Relaxed structures from a DFT study of SiF2I adsorbed on Si-terminated CoSi2(111)

They can include metastable forms and reference structures, such as a clean host or a free molecule. Learned potentials proposed many of the starting structures, and made any amorphous part.

A slab (Co36F2ISi73), relaxed in rev-vdW-DF2 with the first 54 atoms held:
112
Lattice="11.3475 0 0 -5.6737 9.8272 0 0 0 27.5" pbc="T T F"
Si 0 2.184 6
Si 3.783 2.184 6
Si 7.565 2.184 6
Si -1.891 5.46 6
Si 1.891 5.46 6
Si 5.674 5.46 6
Si -3.782 8.735 6
Si 0 8.735 6
Si 3.783 8.735 6
Co 1.891 1.092 6.772
Co 5.674 1.092 6.772
Co 9.456 1.092 6.772
Co 0 4.368 6.772
Co 3.783 4.368 6.772
Co 7.565 4.368 6.772
Co -1.891 7.643 6.772
Co 1.891 7.643 6.772
Co 5.674 7.643 6.772
Si 0 0 7.544
Si 3.783 0 7.544
Si 7.565 0 7.544
Si -1.891 3.276 7.544
Si 1.891 3.276 7.544
Si 5.674 3.276 7.544
Si -3.783 6.552 7.544
Si 0 6.552 7.544
Si 3.783 6.552 7.544
Si 1.891 1.092 9.088
Si 5.674 1.092 9.088
Si 9.456 1.092 9.088
Si 0 4.368 9.088
Si 3.783 4.368 9.088
Si 7.565 4.368 9.088
Si -1.891 7.643 9.088
Si 1.891 7.643 9.088
Si 5.674 7.643 9.088
Co 0 0 9.861
Co 3.783 0 9.861
Co 7.565 0 9.861
Co -1.891 3.276 9.861
Co 1.891 3.276 9.861
Co 5.674 3.276 9.861
Co -3.783 6.552 9.861
Co 0 6.552 9.861
Co 3.783 6.552 9.861
Si 0 2.184 10.633
Si 3.783 2.184 10.633
Si 7.565 2.184 10.633
Si -1.891 5.46 10.633
Si 1.891 5.46 10.633
Si 5.674 5.46 10.633
Si -3.782 8.735 10.633
Si 0 8.735 10.633
Si 3.783 8.735 10.633
Si -1.86 3.272 12.195
Si 1.922 3.257 12.187
Si 5.706 3.258 12.187
Si -3.749 6.537 12.19
Si 0.03 6.535 12.19
Si 3.814 6.537 12.187
Si -5.631 9.8 12.197
Si -1.861 9.806 12.191
Si 1.91 9.799 12.197
Co 0.029 2.165 12.93
Co 3.812 2.167 12.928
Co 7.594 2.164 12.929
Co 1.921 5.445 12.926
Co 5.702 5.445 12.926
Co 3.811 8.719 12.935
Co -1.863 5.465 12.96
Co -3.738 8.709 12.958
Co 0.01 8.708 12.957
Si 1.917 1.077 13.707
Si 5.696 1.076 13.705
Si 9.48 1.079 13.708
Si 0.025 4.356 13.697
Si 3.806 4.354 13.697
Si 7.587 4.355 13.697
Si 1.912 7.628 13.712
Si 5.699 7.628 13.712
Si -1.868 7.631 13.793
Si 0.025 2.167 15.245
Si 3.805 2.19 15.234
Si 7.585 2.168 15.244
Si 1.933 5.439 15.231
Si 5.677 5.438 15.232
Si -1.869 5.465 15.283
Si -3.748 8.713 15.277
Si 0.008 8.712 15.277
Si 3.805 8.721 15.252
Co 1.914 1.077 16.006
Co 5.692 1.077 16.005
Co 9.477 1.082 16.014
Co 0.025 4.356 15.989
Co 3.803 4.357 16.004
Co 7.581 4.356 15.988
Co 1.909 7.629 16.014
Co 5.697 7.628 16.015
Co -1.871 7.63 16.262
Si 3.8 0.057 16.672
Si -1.876 3.267 16.676
Si 1.909 3.267 16.696
Si 5.689 3.266 16.695
Si 0.075 6.503 16.686
Si 3.798 6.539 16.706
Si 7.524 6.502 16.686
Si -5.663 9.821 16.696
Si 1.91 9.821 16.691
Si -1.877 7.68 18.539
F -3.136 8.435 19.219
F -0.611 8.425 19.217
I -1.884 5.495 19.782

A slab (Co36F2ISi73), relaxed in rev-vdW-DF2 with the first 54 atoms held:
112
Lattice="11.3475 0 0 -5.6737 9.8272 0 0 0 27.5" pbc="T T F"
Si 0 2.184 6
Si 3.783 2.184 6
Si 7.565 2.184 6
Si -1.891 5.46 6
Si 1.891 5.46 6
Si 5.674 5.46 6
Si -3.782 8.735 6
Si 0 8.735 6
Si 3.783 8.735 6
Co 1.891 1.092 6.772
Co 5.674 1.092 6.772
Co 9.456 1.092 6.772
Co 0 4.368 6.772
Co 3.783 4.368 6.772
Co 7.565 4.368 6.772
Co -1.891 7.643 6.772
Co 1.891 7.643 6.772
Co 5.674 7.643 6.772
Si 0 0 7.544
Si 3.783 0 7.544
Si 7.565 0 7.544
Si -1.891 3.276 7.544
Si 1.891 3.276 7.544
Si 5.674 3.276 7.544
Si -3.783 6.552 7.544
Si 0 6.552 7.544
Si 3.783 6.552 7.544
Si 1.891 1.092 9.088
Si 5.674 1.092 9.088
Si 9.456 1.092 9.088
Si 0 4.368 9.088
Si 3.783 4.368 9.088
Si 7.565 4.368 9.088
Si -1.891 7.643 9.088
Si 1.891 7.643 9.088
Si 5.674 7.643 9.088
Co 0 0 9.861
Co 3.783 0 9.861
Co 7.565 0 9.861
Co -1.891 3.276 9.861
Co 1.891 3.276 9.861
Co 5.674 3.276 9.861
Co -3.783 6.552 9.861
Co 0 6.552 9.861
Co 3.783 6.552 9.861
Si 0 2.184 10.633
Si 3.783 2.184 10.633
Si 7.565 2.184 10.633
Si -1.891 5.46 10.633
Si 1.891 5.46 10.633
Si 5.674 5.46 10.633
Si -3.782 8.735 10.633
Si 0 8.735 10.633
Si 3.783 8.735 10.633
Si -1.872 3.251 12.195
Si 1.936 3.253 12.197
Si 5.703 3.255 12.19
Si -3.751 6.533 12.187
Si 0.034 6.55 12.197
Si 3.811 6.532 12.187
Si -5.643 9.81 12.187
Si -1.858 9.812 12.191
Si 1.921 9.81 12.19
Co 0.031 2.169 12.93
Co -1.86 5.444 12.929
Co 1.92 5.443 12.935
Co 5.7 5.443 12.926
Co -3.754 8.719 12.928
Co 3.81 8.716 12.926
Co 3.827 2.159 12.958
Co 7.574 2.157 12.96
Co 0.029 8.741 12.957
Si 1.917 1.077 13.706
Si 9.479 1.076 13.697
Si 0.023 4.354 13.708
Si 3.808 4.354 13.712
Si 7.587 4.355 13.697
Si -1.867 7.633 13.705
Si 1.915 7.633 13.712
Si 5.697 7.63 13.697
Si 5.696 1.079 13.793
Si 0.026 2.17 15.245
Si -1.867 5.45 15.244
Si 5.694 5.468 15.232
Si -3.777 8.713 15.234
Si 3.821 8.71 15.231
Si 3.819 2.165 15.277
Si 7.571 2.163 15.283
Si 1.915 5.447 15.252
Si 0.024 8.741 15.277
Co 1.915 1.079 16.006
Co 9.479 1.076 15.989
Co 0.019 4.355 16.014
Co 3.807 4.355 16.015
Co 7.583 4.36 15.988
Co -1.869 7.635 16.004
Co 1.912 7.636 16.014
Co 5.693 7.632 16.004
Co 5.695 1.082 16.263
Si -1.876 3.267 16.676
Si 1.901 3.269 16.695
Si 5.696 3.337 16.685
Si -3.766 6.544 16.695
Si 0.014 6.538 16.69
Si 3.801 6.545 16.706
Si -5.658 9.817 16.696
Si -1.932 9.784 16.672
Si 1.971 9.788 16.686
Si 5.647 1.063 18.54
F 4.363 1.78 19.216
F -0.046 9.421 19.218
I 7.536 2.158 19.787

A slab (Co36F2ISi73), relaxed in rev-vdW-DF2 with the first 54 atoms held:
112
Lattice="11.3475 0 0 -5.6737 9.8272 0 0 0 27.5" pbc="T T F"
Si 0 2.184 6
Si 3.783 2.184 6
Si 7.565 2.184 6
Si -1.891 5.46 6
Si 1.891 5.46 6
Si 5.674 5.46 6
Si -3.782 8.735 6
Si 0 8.735 6
Si 3.783 8.735 6
Co 1.891 1.092 6.772
Co 5.674 1.092 6.772
Co 9.456 1.092 6.772
Co 0 4.368 6.772
Co 3.783 4.368 6.772
Co 7.565 4.368 6.772
Co -1.891 7.643 6.772
Co 1.891 7.643 6.772
Co 5.674 7.643 6.772
Si 0 0 7.544
Si 3.783 0 7.544
Si 7.565 0 7.544
Si -1.891 3.276 7.544
Si 1.891 3.276 7.544
Si 5.674 3.276 7.544
Si -3.783 6.552 7.544
Si 0 6.552 7.544
Si 3.783 6.552 7.544
Si 1.891 1.092 9.088
Si 5.674 1.092 9.088
Si 9.456 1.092 9.088
Si 0 4.368 9.088
Si 3.783 4.368 9.088
Si 7.565 4.368 9.088
Si -1.891 7.643 9.088
Si 1.891 7.643 9.088
Si 5.674 7.643 9.088
Co 0 0 9.861
Co 3.783 0 9.861
Co 7.565 0 9.861
Co -1.891 3.276 9.861
Co 1.891 3.276 9.861
Co 5.674 3.276 9.861
Co -3.783 6.552 9.861
Co 0 6.552 9.861
Co 3.783 6.552 9.861
Si 0 2.184 10.633
Si 3.783 2.184 10.633
Si 7.565 2.184 10.633
Si -1.891 5.46 10.633
Si 1.891 5.46 10.633
Si 5.674 5.46 10.633
Si -3.782 8.735 10.633
Si 0 8.735 10.633
Si 3.783 8.735 10.633
Si -1.858 3.261 12.191
Si 1.921 3.258 12.19
Si 5.704 3.259 12.187
Si -3.738 6.529 12.197
Si 0.029 6.531 12.19
Si 3.801 6.527 12.195
Si -5.64 9.825 12.197
Si -1.863 9.807 12.187
Si 1.923 9.809 12.187
Co 3.81 2.165 12.926
Co 7.594 2.167 12.928
Co 5.705 5.445 12.93
Co -3.754 8.719 12.935
Co 0.027 8.719 12.926
Co 3.814 8.72 12.929
Co 0.028 2.19 12.957
Co -1.846 5.434 12.958
Co 1.9 5.432 12.959
Si 1.914 1.082 13.712
Si 5.697 1.078 13.697
Si 9.48 1.081 13.705
Si 3.805 4.352 13.697
Si 7.59 4.353 13.707
Si -1.866 7.63 13.712
Si 1.913 7.63 13.697
Si 5.697 7.63 13.708
Si 0.022 4.354 13.793
Si 3.821 2.159 15.231
Si 7.571 2.161 15.234
Si 5.7 5.446 15.245
Si 0.02 8.743 15.232
Si 3.806 8.726 15.244
Si 0.024 2.189 15.277
Si -1.854 5.441 15.277
Si 1.898 5.438 15.283
Si -3.759 8.723 15.252
Co 1.912 1.084 16.015
Co 5.693 1.08 16.004
Co 9.478 1.084 16.004
Co 3.805 4.352 15.987
Co 7.589 4.355 16.006
Co -1.867 7.631 16.014
Co 1.909 7.636 15.989
Co 5.692 7.631 16.014
Co 0.021 4.357 16.263
Si 1.971 3.236 16.686
Si 9.415 3.233 16.672
Si 5.69 3.265 16.695
Si -3.773 6.545 16.695
Si 3.797 6.543 16.677
Si 0.022 6.612 16.685
Si -5.66 9.814 16.691
Si -1.873 9.821 16.706
Si 1.907 9.819 16.695
Si -0.024 4.333 18.54
F -0.063 2.862 19.215
F -1.296 5.066 19.221
I 1.885 5.393 19.786

A slab (Co36F2ISi73), relaxed in rev-vdW-DF2 with the first 54 atoms held:
112
Lattice="11.3475 0 0 -5.6737 9.8272 0 0 0 27.5" pbc="T T F"
Si 0 2.184 6
Si 3.783 2.184 6
Si 7.565 2.184 6
Si -1.891 5.46 6
Si 1.891 5.46 6
Si 5.674 5.46 6
Si -3.782 8.735 6
Si 0 8.735 6
Si 3.783 8.735 6
Co 1.891 1.092 6.772
Co 5.674 1.092 6.772
Co 9.456 1.092 6.772
Co 0 4.368 6.772
Co 3.783 4.368 6.772
Co 7.565 4.368 6.772
Co -1.891 7.643 6.772
Co 1.891 7.643 6.772
Co 5.674 7.643 6.772
Si 0 0 7.544
Si 3.783 0 7.544
Si 7.565 0 7.544
Si -1.891 3.276 7.544
Si 1.891 3.276 7.544
Si 5.674 3.276 7.544
Si -3.783 6.552 7.544
Si 0 6.552 7.544
Si 3.783 6.552 7.544
Si 1.891 1.092 9.088
Si 5.674 1.092 9.088
Si 9.456 1.092 9.088
Si 0 4.368 9.088
Si 3.783 4.368 9.088
Si 7.565 4.368 9.088
Si -1.891 7.643 9.088
Si 1.891 7.643 9.088
Si 5.674 7.643 9.088
Co 0 0 9.861
Co 3.783 0 9.861
Co 7.565 0 9.861
Co -1.891 3.276 9.861
Co 1.891 3.276 9.861
Co 5.674 3.276 9.861
Co -3.783 6.552 9.861
Co 0 6.552 9.861
Co 3.783 6.552 9.861
Si 0 2.184 10.633
Si 3.783 2.184 10.633
Si 7.565 2.184 10.633
Si -1.891 5.46 10.633
Si 1.891 5.46 10.633
Si 5.674 5.46 10.633
Si -3.782 8.735 10.633
Si 0 8.735 10.633
Si 3.783 8.735 10.633
Si -1.86 3.257 12.187
Si 1.925 3.274 12.197
Si 5.702 3.256 12.187
Si -3.752 6.534 12.187
Si 0.033 6.536 12.191
Si 3.812 6.534 12.19
Si -5.655 9.802 12.195
Si -1.847 9.804 12.197
Si 1.92 9.806 12.19
Co 0.032 2.168 12.929
Co 3.811 2.167 12.935
Co 7.591 2.167 12.926
Co -1.862 5.442 12.928
Co 5.701 5.441 12.926
Co -3.752 8.72 12.93
Co 1.92 5.465 12.957
Co 0.045 8.71 12.958
Co 3.791 8.708 12.96
Si 1.914 1.078 13.708
Si 5.699 1.077 13.712
Si 9.478 1.079 13.696
Si 0.024 4.356 13.705
Si 3.806 4.357 13.712
Si 7.588 4.354 13.697
Si -1.866 7.628 13.706
Si 5.696 7.627 13.698
Si 1.913 7.63 13.793
Si 0.024 2.174 15.244
Si 7.585 2.191 15.232
Si -1.886 5.436 15.234
Si 5.712 5.434 15.231
Si -3.756 8.721 15.245
Si 3.806 2.171 15.252
Si 1.915 5.464 15.277
Si 0.037 8.716 15.277
Si 3.789 8.714 15.283
Co 1.91 1.079 16.014
Co 5.698 1.079 16.015
Co 9.474 1.084 15.988
Co 0.022 4.359 16.004
Co 3.804 4.359 16.014
Co 7.584 4.356 16.004
Co -1.867 7.63 16.005
Co 5.696 7.627 15.989
Co 1.912 7.633 16.263
Si 7.587 0.06 16.685
Si -1.875 3.268 16.694
Si 1.906 3.262 16.69
Si 5.692 3.269 16.706
Si -3.767 6.54 16.696
Si -0.041 6.508 16.672
Si 3.862 6.511 16.686
Si -5.658 9.817 16.677
Si -1.881 9.82 16.695
Si 1.863 7.615 18.54
F 1.864 6.146 19.22
F 0.569 8.315 19.215
I 3.734 8.741 19.786

A slab (Co36F2ISi73), relaxed in rev-vdW-DF2 with the first 54 atoms held:
112
Lattice="11.3475 0 0 -5.6737 9.8272 0 0 0 27.5" pbc="T T F"
Si 0 2.184 6
Si 3.783 2.184 6
Si 7.565 2.184 6
Si -1.891 5.46 6
Si 1.891 5.46 6
Si 5.674 5.46 6
Si -3.782 8.735 6
Si 0 8.735 6
Si 3.783 8.735 6
Co 1.891 1.092 6.772
Co 5.674 1.092 6.772
Co 9.456 1.092 6.772
Co 0 4.368 6.772
Co 3.783 4.368 6.772
Co 7.565 4.368 6.772
Co -1.891 7.643 6.772
Co 1.891 7.643 6.772
Co 5.674 7.643 6.772
Si 0 0 7.544
Si 3.783 0 7.544
Si 7.565 0 7.544
Si -1.891 3.276 7.544
Si 1.891 3.276 7.544
Si 5.674 3.276 7.544
Si -3.783 6.552 7.544
Si 0 6.552 7.544
Si 3.783 6.552 7.544
Si 1.891 1.092 9.088
Si 5.674 1.092 9.088
Si 9.456 1.092 9.088
Si 0 4.368 9.088
Si 3.783 4.368 9.088
Si 7.565 4.368 9.088
Si -1.891 7.643 9.088
Si 1.891 7.643 9.088
Si 5.674 7.643 9.088
Co 0 0 9.861
Co 3.783 0 9.861
Co 7.565 0 9.861
Co -1.891 3.276 9.861
Co 1.891 3.276 9.861
Co 5.674 3.276 9.861
Co -3.783 6.552 9.861
Co 0 6.552 9.861
Co 3.783 6.552 9.861
Si 0 2.184 10.633
Si 3.783 2.184 10.633
Si 7.565 2.184 10.633
Si -1.891 5.46 10.633
Si 1.891 5.46 10.633
Si 5.674 5.46 10.633
Si -3.782 8.735 10.633
Si 0 8.735 10.633
Si 3.783 8.735 10.633
Si -1.859 3.256 12.192
Si 1.924 3.259 12.194
Si 5.706 3.257 12.19
Si -3.749 6.531 12.193
Si 0.031 6.534 12.177
Si 3.814 6.534 12.194
Si -5.641 9.807 12.188
Si -1.855 9.809 12.193
Si 1.925 9.807 12.193
Co 0.03 2.159 12.928
Co 3.814 2.168 12.945
Co 7.593 2.166 12.943
Co 1.921 5.445 12.95
Co 5.702 5.442 12.943
Co -3.757 8.722 12.927
Co 3.818 8.722 12.932
Co -1.862 5.44 12.951
Co 0.033 8.72 12.95
Si 1.916 1.077 13.709
Si 5.698 1.079 13.713
Si 9.481 1.079 13.713
Si 0.025 4.347 13.688
Si 3.808 4.354 13.71
Si 7.586 4.353 13.706
Si -1.871 7.633 13.687
Si 1.921 7.633 13.698
Si 5.7 7.63 13.711
Si 0.026 2.157 15.24
Si -3.768 8.729 15.24
Si 3.819 8.728 15.245
Si 3.805 2.168 15.263
Si 7.592 2.166 15.261
Si -1.867 5.445 15.277
Si 1.916 5.448 15.274
Si 5.697 5.449 15.26
Si 0.027 8.721 15.274
Co 1.909 1.076 16.015
Co 5.697 1.078 16.02
Co 9.485 1.078 16.021
Co 0.024 4.334 15.969
Co 3.804 4.356 16.016
Co 7.585 4.353 16.008
Co -1.885 7.642 15.967
Co 1.933 7.642 15.985
Co 5.699 7.636 16.018
Si -1.868 3.263 16.674
Si 1.903 3.26 16.675
Si 5.691 3.267 16.686
Si -3.764 6.548 16.674
Si 0.012 6.537 16.666
Si 3.806 6.547 16.679
Si -5.655 9.818 16.71
Si -1.882 9.815 16.677
Si 1.918 9.82 16.68
Si 0.071 6.562 18.998
F 1.392 5.848 19.559
F 0.112 8.061 19.567
I -1.855 5.445 20.054
